Relaxed crystal structures

Ti9Ge (Amm2), relaxed in r2SCAN:
{"group": "Amm2", "cell": {"a": 4.604, "b": 14.432, "c": 5.05}, "sites": [["Ge", "2a", 0, 0, 0], ["Ti", "4d", 0, 0.1952, 0.0237], ["Ti", "4d", 0, 0.4026, 0.0049], ["Ti", "2b", 0.5, 0, 0.3043], ["Ti", "4e", 0.5, 0.2035, 0.3612], ["Ti", "4e", 0.5, 0.4064, 0.3326]]}

Ti8Ge (P-62m), relaxed in r2SCAN:
{"group": "P-62m", "cell": {"a": 7.713, "c": 2.96}, "sites": [["Ge", "1b", 0, 0, 0.5], ["Ti", "2c", "1/3", "2/3", 0], ["Ti", "3f", 0.2891, 0, 0], ["Ti", "3g", 0.6329, 0, 0.5]]}

Ti9Ge (Cmcm), relaxed in r2SCAN:
{"group": "Cmcm", "cell": {"a": 3.015, "b": 10.327, "c": 21.822}, "sites": [["Ge", "4c", 0, 0.1555, 0.25], ["Ti", "4c", 0, 0.8735, 0.25], ["Ti", "8f", 0, 0.2853, 0.3598], ["Ti", "8f", 0, 0.5495, 0.3363], ["Ti", "8f", 0, 0.6725, 0.4585], ["Ti", "8f", 0, 0.9424, 0.4399]]}
